Relaxed structures from a DFT study of one H2 molecule in amorphous Si4O5N2

They can include metastable forms, forms that only their symmetry keeps from distorting, and reference structures, such as a clean host or a free molecule. Many lattices were held, and may come from another functional. Learned potentials proposed many of the starting structures, and made any amorphous part.

A cell of the film with one added H2 (2 H, 20 N, 50 O and 40 Si atoms), relaxed in r2SCAN+rVV10:
112
Lattice="11.6007 0.2662 -0.1371 0.2662 11.3805 0.1104 -0.1371 0.1104 11.2703" pbc="T T T"
O 8.304 3.002 0.284
N 5.737 4.027 0.473
O 10.588 6.392 0.523
Si 4.751 7.851 0.478
Si 4.113 3.381 0.626
O 5.854 6.68 0.618
O 3.062 4.6 0.717
O 3.298 7.21 0.79
Si 2.244 5.988 0.863
O 10.118 9.169 1.031
Si 4.365 10.62 1.133
Si 7.141 3.468 1.322
O 4.812 9.111 1.478
N 0.149 0.627 1.6
O 5.223 0.147 1.702
O 2.943 11.068 1.743
N 9.032 11.555 1.663
O 4.067 2.533 1.999
Si 11.102 5.966 1.98
Si 10.225 0.89 2.206
O 10.75 4.382 2.206
Si 9.411 9.998 2.238
N 6.679 2.2 2.341
O 8.044 4.426 2.328
N 1.232 5.93 2.305
Si 1.493 0.085 2.613
Si 5.165 1.493 2.59
Si 7.892 1.109 2.81
N 9.396 2.108 3.019
Si 9.419 3.829 2.992
O 10.166 6.813 2.983
O 10.655 10.752 3.234
N 8.703 9.074 3.456
O 1.467 10.101 3.606
O 1.84 1.243 3.667
O 2.147 3.83 3.793
Si 1.76 5.395 3.886
O 4.621 1.109 4.042
O 6.245 8.628 4.021
N 7.516 11.477 4.011
Si 9.7 7.861 4.103
Si 7.326 9.894 4.314
Si 11.733 10.1 4.345
O 9.643 4.39 4.5
O 3.043 6.197 4.498
Si 1.883 2.501 4.688
N 11.22 8.53 4.756
N 0.456 5.556 5.057
Si 11.059 4.443 5.286
O 8.924 7.132 5.308
N 0.373 2.704 5.443
O 11.633 11.172 5.532
Si 4.252 1.016 5.579
Si 5.864 8.425 5.605
O 4.287 8.187 5.755
N 3.113 2.286 5.903
Si 3.311 6.931 5.939
Si 0.355 7.057 5.947
N 6.723 9.836 6.008
O 3.637 11.066 6.077
O 1.857 7.528 6.363
O 5.57 0.973 6.533
O 6.593 7.217 6.452
Si 8.182 7.18 6.764
N 10.739 4.284 6.971
O 3.956 5.936 7.046
Si 11.674 11.23 7.144
Si 0.059 2.584 7.153
N 11.035 7.147 7.246
Si 6.73 11.07 7.156
O 11.066 1.387 7.468
Si 2.913 2.521 7.598
O 8.758 8.458 7.618
Si 3.12 10.936 7.615
O 8.258 11.479 7.621
N 8.627 5.838 7.703
O 10.768 10.039 7.728
O 1.565 10.574 7.718
Si 10.33 5.646 7.846
O 6.251 4.608 7.872
O 1.395 2.944 7.986
Si 10.328 8.52 8.082
O 3.897 3.624 8.194
Si 4.696 5.009 8.15
O 3.936 9.742 8.307
N 3.151 1.019 8.389
Si 7.658 4.845 8.663
N 6.35 10.667 8.862
O 8.558 3.529 9.014
Si 7.965 11.164 9.218
O 10.769 5.554 9.397
O 4.672 5.672 9.649
Si 4.925 10.027 9.565
N 10.692 8.288 9.77
O 8.039 1.133 9.888
O 8.784 10.03 10.024
Si 2.951 1.051 10.103
O 7.265 5.555 10.091
Si 8.819 2.478 10.233
O 4.998 8.577 10.289
Si 11.187 6.759 10.391
O 1.357 0.971 10.487
H 5.755 1.78 10.46
O 10.396 2.114 10.527
O 11.236 10.899 10.619
O 3.485 2.463 10.726
Si 10.196 9.648 10.712
N 4.102 11.038 10.728
Si 5.818 5.573 10.823
O 1.165 6.347 10.84
H 5.944 1.326 11.013
Si -0.097 0.724 11.117

A cell of the film with one added H2 (2 H, 20 N, 50 O and 40 Si atoms), relaxed in r2SCAN+rVV10:
112
Lattice="11.6007 0.2662 -0.1371 0.2662 11.3805 0.1104 -0.1371 0.1104 11.2703" pbc="T T T"
O 8.327 3.128 0.301
N 5.732 4.085 0.449
O 10.558 6.465 0.509
Si 4.703 7.895 0.455
Si 4.115 3.423 0.595
O 5.83 6.741 0.589
O 3.026 4.614 0.666
H 7.472 9.016 0.709
Si 2.214 6.006 0.831
O 3.271 7.222 0.767
H 7.17 9.657 0.943
O 10.129 9.253 1.005
Si 4.33 10.681 1.093
Si 7.126 3.545 1.323
N 8.761 0.251 1.53
O 4.718 9.161 1.452
O 5.212 0.198 1.639
N 0.127 0.719 1.567
O 2.92 11.169 1.699
O 4.056 2.583 1.972
Si 11.078 6.029 1.962
Si 10.211 0.97 2.187
O 10.712 4.449 2.186
Si 9.403 10.07 2.21
N 6.662 2.254 2.309
N 1.21 5.973 2.278
O 8.004 4.498 2.356
Si 1.472 0.167 2.576
Si 5.153 1.532 2.551
Si 7.88 1.176 2.787
N 9.377 2.179 3.011
Si 9.392 3.9 2.991
O 10.157 6.885 2.97
O 10.648 10.83 3.209
N 8.711 9.152 3.445
O 1.817 1.319 3.634
O 1.457 10.177 3.563
O 2.143 3.902 3.777
Si 1.747 5.465 3.865
O 4.601 1.133 4
O 6.241 8.706 4.002
N 7.494 11.543 3.981
Si 9.7 7.936 4.091
Si 7.331 9.962 4.298
Si 11.729 10.172 4.314
O 9.631 4.465 4.494
O 3.026 6.279 4.47
Si 1.87 2.57 4.661
N 11.222 8.602 4.736
N 0.447 5.627 5.041
Si 11.051 4.514 5.271
O 8.92 7.211 5.295
N 0.361 2.773 5.418
Si 4.228 1.055 5.539
O 11.637 11.242 5.504
Si 5.863 8.494 5.586
O 4.285 8.256 5.732
N 3.104 2.337 5.865
Si 3.303 7.004 5.915
Si 0.349 7.128 5.933
N 6.745 9.896 5.998
O 3.599 11.114 6.038
O 1.851 7.598 6.35
O 6.581 7.275 6.425
O 5.535 1.007 6.507
Si 8.167 7.238 6.746
N 10.735 4.349 6.956
O 3.942 6.001 7.019
Si 0.048 2.645 7.127
Si 11.657 11.291 7.116
N 11.018 7.214 7.227
Si 6.716 11.128 7.151
O 11.053 1.449 7.439
Si 2.904 2.573 7.559
O 8.731 8.511 7.619
Si 3.094 10.987 7.581
N 8.61 5.887 7.671
O 10.74 10.101 7.688
O 1.54 10.626 7.706
O 8.21 11.617 7.661
O 6.231 4.671 7.836
Si 10.313 5.71 7.825
O 1.389 3 7.955
Si 4.677 5.066 8.12
Si 10.305 8.586 8.062
O 3.881 3.682 8.155
O 3.911 9.787 8.264
N 3.132 1.07 8.35
Si 7.636 4.897 8.632
N 6.322 10.686 8.847
O 8.511 3.565 8.997
Si 7.888 11.285 9.251
O 10.727 5.62 9.382
Si 4.885 10.062 9.534
O 4.651 5.719 9.624
N 10.662 8.355 9.751
O 7.731 1.274 9.975
O 8.85 10.231 9.999
Si 2.943 1.113 10.065
O 7.245 5.622 10.055
Si 8.716 2.523 10.236
O 4.937 8.615 10.262
Si 11.153 6.823 10.373
O 1.343 1.11 10.464
O 10.282 2.059 10.463
O 11.339 10.918 10.606
O 3.572 2.485 10.684
Si 10.224 9.736 10.689
N 4.068 11.085 10.686
Si 5.802 5.631 10.794
O 1.131 6.387 10.814
Si -0.108 0.784 11.082

A cell of the film with one added H2 (2 H, 20 N, 50 O and 40 Si atoms), relaxed in r2SCAN+rVV10:
112
Lattice="11.6342 0.0814 0.1284 0.0726 10.8882 0.2181 0.1301 0.2292 11.4062" pbc="T T T"
O 5.066 1.823 0.302
N 9.283 4.694 0.327
Si 1.463 6.438 0.346
N 11.434 3.098 0.433
O 6.725 4.924 0.533
O 7.679 2.471 0.607
N 0.695 7.972 0.646
Si 6.597 1.27 0.709
N 9.664 7.4 0.665
O 4.342 5.198 1.331
Si 9.149 8.899 1.354
Si 9.53 5.865 1.527
N 1.882 5.853 1.93
O 6.935 0.551 2.128
Si 10.938 3.353 2.106
Si 0.24 8.676 2.146
O 10.427 9.517 2.149
N 10.909 5.097 2.327
O 4.08 7.688 2.332
O 7.845 8.632 2.26
Si 3.507 6.11 2.357
O 1.296 9.881 2.479
O 8.301 6.036 2.563
O 9.458 2.976 2.759
O 0.355 2.369 2.858
Si 0.541 5.818 3.025
Si 7.806 7.391 3.303
O 5.435 2.135 3.447
O 3.13 0.462 3.471
N 11.594 7.489 3.469
Si 6.726 1.07 3.666
O 6.314 7.254 3.833
O 3.907 6.018 3.943
Si 4.711 7.479 3.872
Si 1.84 10.48 3.875
Si 4.41 1.128 4.241
Si 9.036 2.974 4.349
O 8.087 1.604 4.38
O 0.875 5.034 4.416
O 8.929 7.737 4.396
Si 0.299 2.044 4.479
N 0.515 0.339 4.695
Si 10.471 7.531 4.809
O 4.408 8.723 4.84
O 1.857 9.169 4.856
N 5.79 10.944 4.858
O 7.975 4.078 4.956
O 1.623 2.74 5.11
N 10.604 3.156 5.187
O 3.924 1.746 5.629
O 10.79 8.925 5.565
Si 11.416 4.694 5.727
O 10.566 6.121 5.685
Si 0.537 9.632 5.72
O 3.723 4.321 5.831
Si 5.258 9.683 5.846
Si 2.934 2.929 6.01
O 5.149 6.639 6.143
O 7.675 6.391 6.186
Si 7.624 4.783 6.389
O 6.495 8.85 6.505
Si 4.625 5.245 6.784
Si 6.501 7.272 6.831
O 0.482 4.338 7.084
O 4.252 10.211 7.056
O 0.901 9.076 7.188
O 8.916 4.449 7.284
N 6.121 4.458 7.295
O 2.547 2.793 7.561
O 3.668 5.81 7.967
O 9.621 2.277 8.344
Si 1.358 3.606 8.294
H 9.674 6.901 8.298
O 6.524 7.027 8.434
O 11.32 11.019 8.435
Si 3.785 10.111 8.617
Si 9.168 3.778 8.707
H 9.178 7.278 8.709
Si 0.582 9.618 8.663
Si 10.08 0.897 9.021
O 5.598 2.445 9.013
Si 6.109 3.986 8.993
O 0.677 2.48 9.227
N 2.124 9.988 9.234
O 8.829 10.89 9.158
N 4.575 8.755 9.278
O 10.464 4.44 9.423
O 2.054 4.561 9.422
Si 3.392 5.488 9.529
N 3.936 0.506 9.608
N 7.738 4.025 9.635
Si 6.086 8.038 9.623
O 11.306 8.71 9.753
O 7.374 8.954 9.816
N 4.95 4.869 10.026
Si 5.263 1.366 10.176
Si 7.927 10.348 10.367
O 10.633 1.113 10.547
N 2.916 6.783 10.643
N 6.677 0.51 10.696
Si 0.35 1.901 10.716
Si 2.67 10.723 10.704
Si 3.969 8.175 10.803
N 0.208 6.067 10.877
Si 10.925 4.712 10.952
N 5.508 7.393 11.115
Si 11.206 7.776 11.095
O 1.56 0.881 11.185
Si 7.96 4.166 11.346
Si 5.439 5.714 11.474
O 3.299 9.461 11.591
O 8.924 10.155 11.608

A cell of the film with one added H2 (2 H, 20 N, 50 O and 40 Si atoms), relaxed in r2SCAN+rVV10:
112
Lattice="11.6342 0.0814 0.1284 0.0726 10.8882 0.2181 0.1301 0.2292 11.4062" pbc="T T T"
O 5.053 1.813 0.304
N 9.286 4.699 0.328
Si 1.463 6.452 0.341
N 11.439 3.107 0.429
O 6.732 4.953 0.529
O 7.662 2.494 0.62
N 0.691 7.987 0.634
Si 6.593 1.28 0.701
N 9.661 7.408 0.66
O 4.344 5.212 1.328
Si 9.142 8.905 1.352
Si 9.533 5.872 1.526
N 1.883 5.869 1.925
O 6.936 0.549 2.112
Si 10.941 3.362 2.102
Si 0.235 8.685 2.139
O 10.42 9.523 2.146
N 10.914 5.104 2.323
O 4.083 7.697 2.334
O 7.84 8.632 2.258
Si 3.507 6.121 2.354
O 1.29 9.892 2.468
O 8.307 6.041 2.567
O 9.461 2.985 2.754
O 0.358 2.376 2.853
Si 0.543 5.827 3.022
Si 7.806 7.395 3.305
O 5.438 2.138 3.433
O 3.124 0.473 3.459
N 11.591 7.498 3.463
Si 6.727 1.069 3.65
O 6.315 7.254 3.835
O 3.906 6.023 3.941
Si 4.712 7.482 3.873
Si 1.837 10.488 3.864
Si 4.411 1.131 4.225
Si 9.036 2.976 4.343
O 8.088 1.605 4.361
O 0.878 5.041 4.412
O 8.928 7.748 4.397
Si 0.302 2.051 4.474
N 0.515 0.344 4.688
Si 10.471 7.538 4.806
O 4.404 8.721 4.844
O 1.856 9.175 4.841
N 5.784 10.937 4.83
O 7.975 4.078 4.956
O 1.627 2.743 5.104
N 10.605 3.16 5.183
O 3.933 1.751 5.617
O 10.793 8.93 5.565
Si 11.418 4.701 5.723
O 10.566 6.125 5.678
Si 0.542 9.638 5.712
O 3.728 4.324 5.828
Si 5.259 9.688 5.838
Si 2.939 2.932 6.004
O 5.157 6.644 6.143
O 7.685 6.396 6.189
Si 7.628 4.786 6.389
O 6.498 8.856 6.498
Si 4.628 5.25 6.781
Si 6.509 7.279 6.829
O 4.253 10.218 7.048
H 7.274 0.88 7.101
H 6.656 1.298 7.095
O 0.486 4.342 7.078
O 0.913 9.083 7.178
O 8.916 4.447 7.285
N 6.124 4.465 7.295
O 2.549 2.794 7.554
O 3.669 5.816 7.961
Si 1.363 3.613 8.288
O 9.627 2.28 8.365
O 6.543 7.038 8.433
O 11.34 11.029 8.433
Si 3.787 10.11 8.608
Si 9.167 3.782 8.711
Si 0.586 9.615 8.655
Si 10.104 0.9 9.029
O 5.555 2.482 9.024
Si 6.106 4.007 8.997
O 0.676 2.493 9.224
N 2.126 9.984 9.235
O 8.868 10.873 9.162
N 4.574 8.752 9.265
O 10.459 4.463 9.419
O 2.06 4.568 9.418
Si 3.393 5.501 9.525
N 3.942 0.503 9.597
N 7.735 4.029 9.638
Si 6.09 8.049 9.618
O 11.295 8.693 9.725
O 7.366 8.978 9.808
N 4.954 4.897 10.026
Si 5.257 1.378 10.17
Si 7.933 10.364 10.36
O 10.657 1.106 10.555
N 2.916 6.795 10.639
N 6.693 0.547 10.669
Si 0.364 1.911 10.716
Si 2.677 10.728 10.699
Si 3.971 8.185 10.796
Si 10.927 4.72 10.949
N 0.209 6.075 10.876
N 5.512 7.414 11.116
Si 11.203 7.782 11.087
O 1.58 0.898 11.181
Si 7.958 4.181 11.348
Si 5.443 5.737 11.474
O 3.305 9.469 11.589
O 8.911 10.168 11.615

A cell of the film with one added H2 (2 H, 20 N, 50 O and 40 Si atoms), relaxed in r2SCAN+rVV10:
112
Lattice="11.6342 0.0814 0.1284 0.0726 10.8882 0.2181 0.1301 0.2292 11.4062" pbc="T T T"
O 5.084 1.835 0.316
N 9.288 4.701 0.347
Si 1.471 6.453 0.363
N 11.434 3.105 0.454
O 7.7 2.466 0.614
O 6.728 4.915 0.555
Si 6.611 1.271 0.723
N 9.668 7.406 0.682
N 0.698 7.99 0.655
O 4.353 5.223 1.351
Si 9.152 8.907 1.367
Si 9.532 5.872 1.547
H 3.217 2.823 1.554
H 2.522 2.784 1.825
N 1.886 5.874 1.948
O 6.946 0.557 2.145
Si 10.929 3.361 2.125
Si 0.241 8.687 2.16
O 10.428 9.527 2.163
N 10.912 5.104 2.346
O 7.846 8.641 2.269
Si 3.511 6.127 2.377
O 4.082 7.705 2.356
O 1.297 9.891 2.495
O 8.301 6.047 2.581
O 9.448 2.993 2.778
O 0.335 2.364 2.877
Si 0.544 5.828 3.042
Si 7.807 7.405 3.318
O 3.134 0.459 3.495
O 5.44 2.139 3.455
N 11.593 7.499 3.482
Si 6.731 1.076 3.683
O 6.317 7.271 3.853
Si 4.713 7.493 3.894
Si 1.842 10.483 3.894
O 3.912 6.031 3.963
Si 4.413 1.138 4.255
O 8.088 1.612 4.401
Si 9.035 2.984 4.37
O 0.878 5.042 4.432
O 8.93 7.753 4.409
Si 0.297 2.047 4.5
N 0.518 0.342 4.717
Si 10.472 7.54 4.823
O 4.408 8.733 4.866
O 1.855 9.169 4.869
N 5.793 10.954 4.877
O 7.976 4.088 4.978
O 1.625 2.745 5.119
N 10.604 3.163 5.207
O 3.932 1.764 5.641
O 10.792 8.929 5.587
Si 11.417 4.704 5.743
O 10.565 6.128 5.694
Si 0.54 9.635 5.738
O 3.719 4.335 5.856
Si 5.26 9.696 5.868
Si 2.934 2.94 6.024
O 7.683 6.405 6.204
O 5.157 6.648 6.16
Si 7.629 4.796 6.41
O 6.496 8.862 6.528
Si 4.629 5.256 6.803
Si 6.507 7.284 6.848
O 0.485 4.345 7.099
O 4.252 10.225 7.077
O 0.91 9.084 7.205
N 6.125 4.468 7.314
O 8.921 4.47 7.305
O 2.543 2.794 7.574
O 3.679 5.827 7.989
Si 1.361 3.614 8.31
O 9.642 2.296 8.36
O 6.54 7.033 8.45
O 11.324 11.021 8.461
Si 3.788 10.117 8.638
Si 9.177 3.793 8.724
Si 0.583 9.615 8.681
Si 10.087 0.912 9.038
O 5.606 2.45 9.03
Si 6.115 3.993 9.011
O 0.678 2.493 9.249
O 8.828 10.916 9.171
N 4.588 8.765 9.296
N 2.126 9.985 9.258
O 10.468 4.468 9.441
O 2.062 4.571 9.435
Si 3.399 5.498 9.548
N 3.936 0.514 9.628
Si 6.1 8.046 9.638
N 7.745 4.032 9.652
O 11.295 8.69 9.748
O 7.389 8.962 9.822
N 4.956 4.875 10.046
Si 5.269 1.37 10.193
Si 7.934 10.355 10.377
O 10.636 1.123 10.566
N 6.678 0.507 10.714
Si 0.353 1.909 10.736
N 2.926 6.794 10.662
Si 2.672 10.726 10.726
Si 3.982 8.184 10.82
N 0.217 6.074 10.901
Si 10.931 4.721 10.973
N 5.523 7.401 11.13
Si 11.209 7.781 11.11
O 1.559 0.884 11.203
Si 7.969 4.167 11.363
Si 5.451 5.723 11.492
O 3.311 9.468 11.611
O 8.935 10.161 11.616

A cell of the film with one added H2 (2 H, 20 N, 50 O and 40 Si atoms), relaxed in r2SCAN+rVV10:
112
Lattice="11.6342 0.0814 0.1284 0.0726 10.8882 0.2181 0.1301 0.2292 11.4062" pbc="T T T"
O 5.07 1.828 0.29
N 9.282 4.693 0.32
Si 1.465 6.447 0.334
N 11.428 3.098 0.425
O 6.724 4.917 0.524
O 7.684 2.465 0.59
N 0.69 7.983 0.625
Si 6.598 1.267 0.698
N 9.661 7.398 0.654
O 4.347 5.218 1.319
Si 9.144 8.899 1.337
Si 9.526 5.864 1.52
H 3.245 2.844 1.657
N 1.88 5.868 1.919
H 2.575 2.823 1.985
O 6.937 0.551 2.118
Si 10.923 3.353 2.097
Si 0.233 8.68 2.131
O 10.42 9.52 2.133
O 7.839 8.633 2.241
N 10.906 5.096 2.318
Si 3.505 6.12 2.347
O 4.076 7.699 2.327
O 1.289 9.884 2.467
O 8.296 6.039 2.554
O 9.442 2.985 2.749
O 0.328 2.354 2.849
Si 0.538 5.821 3.013
Si 7.8 7.397 3.289
O 5.434 2.132 3.43
O 3.131 0.443 3.469
N 11.585 7.492 3.453
Si 6.725 1.069 3.656
O 6.311 7.262 3.824
O 3.905 6.023 3.933
Si 4.707 7.485 3.865
Si 1.836 10.472 3.866
Si 4.407 1.128 4.228
Si 9.029 2.976 4.341
O 8.083 1.604 4.373
O 0.873 5.035 4.404
O 8.924 7.746 4.381
Si 0.29 2.038 4.472
N 0.513 0.333 4.69
Si 10.464 7.532 4.794
O 4.401 8.725 4.837
O 1.846 9.157 4.841
O 7.969 4.08 4.949
N 5.787 10.946 4.85
O 1.617 2.738 5.091
N 10.598 3.155 5.178
O 3.922 1.754 5.612
O 10.785 8.92 5.561
Si 11.412 4.696 5.714
O 10.558 6.118 5.664
Si 0.534 9.626 5.71
O 3.714 4.326 5.823
Si 5.252 9.687 5.839
Si 2.927 2.932 5.995
O 5.15 6.64 6.131
O 7.677 6.398 6.175
Si 7.622 4.789 6.381
O 6.488 8.854 6.5
Si 4.622 5.247 6.773
Si 6.5 7.276 6.819
O 4.243 10.217 7.047
O 0.479 4.338 7.07
O 0.905 9.075 7.178
N 6.119 4.46 7.284
O 8.915 4.462 7.276
O 2.538 2.79 7.545
O 3.671 5.817 7.957
O 9.64 2.291 8.334
Si 1.355 3.609 8.282
O 6.532 7.027 8.421
O 11.314 11.012 8.43
Si 3.779 10.111 8.608
Si 9.172 3.788 8.696
Si 0.575 9.608 8.653
Si 10.081 0.905 9.011
O 5.598 2.445 9.003
Si 6.109 3.987 8.982
O 8.818 10.916 9.146
O 0.674 2.487 9.221
N 2.116 9.982 9.231
N 4.577 8.757 9.265
O 10.462 4.464 9.412
O 2.055 4.565 9.406
Si 3.392 5.492 9.518
N 3.929 0.508 9.597
N 7.739 4.025 9.624
Si 6.091 8.042 9.606
O 11.287 8.683 9.72
O 7.377 8.962 9.787
N 4.95 4.871 10.016
Si 5.259 1.365 10.165
Si 7.924 10.352 10.35
O 10.634 1.113 10.537
N 2.919 6.788 10.632
N 6.668 0.504 10.689
Si 0.35 1.903 10.708
Si 2.666 10.721 10.698
Si 3.974 8.178 10.791
Si 10.926 4.714 10.945
N 0.21 6.068 10.873
N 5.517 7.398 11.1
Si 11.202 7.773 11.082
O 1.558 0.881 11.177
Si 7.961 4.163 11.335
Si 5.445 5.721 11.461
O 3.303 9.461 11.583
O 8.925 10.152 11.587

A cell of the film with one added H2 (2 H, 20 N, 50 O and 40 Si atoms), relaxed in r2SCAN+rVV10:
112
Lattice="11.6342 0.0814 0.1284 0.0726 10.8882 0.2181 0.1301 0.2292 11.4062" pbc="T T T"
O 5.118 1.8 0.293
N 9.316 4.668 0.303
Si 1.498 6.394 0.33
N 11.459 3.062 0.416
O 6.754 4.881 0.512
O 7.738 2.439 0.56
N 0.733 7.932 0.628
Si 6.651 1.246 0.696
N 9.701 7.367 0.65
O 4.369 5.142 1.307
Si 9.189 8.869 1.334
Si 9.558 5.832 1.509
H 4.704 9.933 1.848
N 1.908 5.795 1.91
H 5.432 9.904 1.998
O 7.042 0.567 2.123
Si 10.96 3.316 2.09
Si 0.279 8.639 2.128
O 10.468 9.483 2.13
O 7.881 8.608 2.237
N 10.93 5.059 2.315
Si 3.533 6.042 2.341
O 4.079 7.623 2.311
O 8.32 6.006 2.532
O 1.336 9.844 2.462
O 9.482 2.935 2.748
O 0.381 2.335 2.841
Si 0.568 5.776 3.007
Si 7.833 7.361 3.275
O 5.473 2.101 3.425
N 11.63 7.451 3.449
O 3.151 0.442 3.463
Si 6.771 1.048 3.661
O 6.338 7.23 3.798
Si 4.733 7.435 3.845
O 3.952 5.959 3.925
Si 1.868 10.45 3.861
Si 4.446 1.096 4.219
Si 9.069 2.945 4.341
O 8.119 1.579 4.402
O 0.908 4.996 4.399
O 8.96 7.697 4.367
Si 0.329 2.011 4.462
N 0.537 0.304 4.676
Si 10.502 7.495 4.785
O 4.434 8.684 4.811
O 1.885 9.139 4.841
N 5.822 10.907 4.83
O 8.011 4.059 4.934
O 1.659 2.697 5.09
N 10.637 3.125 5.173
O 10.815 8.892 5.539
O 3.97 1.718 5.61
Si 11.449 4.663 5.712
O 10.6 6.088 5.664
Si 0.561 9.598 5.7
O 3.746 4.288 5.823
Si 5.284 9.646 5.817
Si 2.967 2.89 5.994
O 5.183 6.605 6.123
O 7.709 6.366 6.168
Si 7.659 4.757 6.369
O 6.522 8.818 6.48
Si 4.657 5.212 6.766
Si 6.532 7.243 6.813
O 4.28 10.173 7.033
O 0.518 4.301 7.065
O 0.923 9.037 7.166
N 6.154 4.424 7.273
O 8.953 4.429 7.261
O 2.575 2.744 7.543
O 3.704 5.783 7.95
O 9.664 2.253 8.32
Si 1.39 3.566 8.275
O 6.566 6.997 8.415
O 11.342 10.977 8.423
Si 0.608 9.576 8.642
Si 3.82 10.076 8.597
Si 9.205 3.752 8.682
Si 10.106 0.869 9.001
O 5.643 2.402 9.002
Si 6.144 3.948 8.971
O 8.845 10.875 9.138
O 0.704 2.446 9.211
N 2.153 9.957 9.206
N 4.608 8.718 9.259
O 10.497 4.421 9.4
O 2.09 4.521 9.399
Si 3.426 5.449 9.508
N 3.972 0.468 9.597
N 7.774 4.002 9.606
Si 6.121 8.003 9.607
O 11.332 8.651 9.721
O 7.406 8.921 9.802
N 4.983 4.828 10.003
Si 5.302 1.328 10.171
Si 7.96 10.315 10.352
O 10.658 1.082 10.527
N 2.948 6.74 10.625
N 6.712 0.469 10.696
Si 0.376 1.866 10.698
Si 2.696 10.687 10.679
Si 3.997 8.133 10.78
Si 10.957 4.678 10.933
N 0.243 6.028 10.863
N 5.538 7.353 11.097
Si 11.243 7.737 11.079
O 1.585 0.842 11.164
Si 7.997 4.139 11.315
Si 5.469 5.671 11.453
O 3.31 9.414 11.561
O 8.973 10.118 11.581

A cell of the film with one added H2 (2 H, 20 N, 50 O and 40 Si atoms), relaxed in r2SCAN+rVV10:
112
Lattice="11.6342 0.0814 0.1284 0.0726 10.8882 0.2181 0.1301 0.2292 11.4062" pbc="T T T"
O 3.124 9.252 0.252
O 5.021 1.843 0.371
N 9.24 4.715 0.394
Si 1.42 6.459 0.414
N 11.391 3.119 0.5
O 6.682 4.946 0.6
O 7.634 2.493 0.672
N 9.62 7.421 0.732
N 0.651 7.993 0.714
Si 6.553 1.29 0.777
O 4.298 5.219 1.397
Si 9.105 8.92 1.421
Si 9.486 5.885 1.595
N 1.839 5.873 1.997
O 6.894 0.572 2.195
Si 10.894 3.373 2.173
Si 0.196 8.697 2.214
O 10.383 9.537 2.216
O 7.8 8.652 2.326
N 10.866 5.117 2.394
Si 3.463 6.13 2.424
O 4.035 7.708 2.4
O 1.253 9.901 2.547
O 8.256 6.057 2.63
O 9.414 2.997 2.826
O 0.31 2.388 2.925
Si 0.497 5.838 3.092
Si 7.762 7.413 3.371
O 3.086 0.482 3.54
O 5.392 2.155 3.512
N 11.55 7.509 3.537
Si 6.683 1.091 3.733
O 6.27 7.275 3.901
Si 4.667 7.499 3.939
Si 1.797 10.5 3.943
O 3.865 6.038 4.011
Si 4.367 1.149 4.308
O 8.043 1.624 4.448
Si 8.992 2.994 4.416
Si 0.255 2.064 4.546
O 0.831 5.055 4.484
O 8.885 7.758 4.463
N 0.471 0.358 4.763
Si 10.427 7.552 4.876
O 4.363 8.743 4.907
O 1.812 9.189 4.924
N 5.746 10.964 4.925
O 7.931 4.099 5.022
O 1.579 2.759 5.177
N 10.56 3.176 5.254
O 10.746 8.945 5.635
O 3.882 1.769 5.695
Si 11.372 4.715 5.795
O 10.522 6.142 5.753
Si 0.494 9.652 5.789
O 3.676 4.344 5.899
Si 5.213 9.704 5.913
Si 2.89 2.95 6.077
O 5.105 6.66 6.211
O 7.631 6.412 6.253
Si 7.58 4.803 6.456
O 6.449 8.871 6.573
Si 4.58 5.266 6.851
Si 6.457 7.293 6.898
O 4.207 10.233 7.123
O 0.438 4.357 7.151
O 8.871 4.468 7.35
O 0.858 9.095 7.256
N 6.077 4.479 7.362
O 2.503 2.812 7.628
O 3.625 5.832 8.035
H 9.657 6.967 8.343
O 9.579 2.299 8.412
Si 1.314 3.625 8.362
O 6.481 7.047 8.501
O 11.276 11.04 8.502
Si 0.538 9.639 8.73
Si 3.741 10.133 8.684
Si 9.125 3.799 8.774
H 9.123 7.215 8.802
Si 10.037 0.918 9.088
O 5.557 2.465 9.082
Si 6.066 4.007 9.06
O 8.784 10.912 9.225
O 0.635 2.499 9.295
N 4.531 8.775 9.344
N 2.08 10.01 9.301
O 10.422 4.459 9.49
O 2.011 4.581 9.489
Si 3.348 5.509 9.597
N 3.892 0.527 9.675
N 7.695 4.048 9.702
Si 6.042 8.059 9.69
O 11.263 8.73 9.82
O 7.329 8.975 9.883
N 4.906 4.889 10.094
Si 5.219 1.386 10.245
Si 7.883 10.369 10.434
O 10.59 1.133 10.614
N 2.872 6.804 10.71
N 6.633 0.53 10.765
Si 0.306 1.921 10.784
Si 2.626 10.744 10.772
N 0.164 6.088 10.945
Si 3.925 8.196 10.869
Si 10.881 4.733 11.019
N 5.464 7.414 11.182
Si 11.163 7.797 11.162
O 1.516 0.901 11.254
Si 7.917 4.187 11.412
Si 5.396 5.735 11.541
O 8.882 10.176 11.675
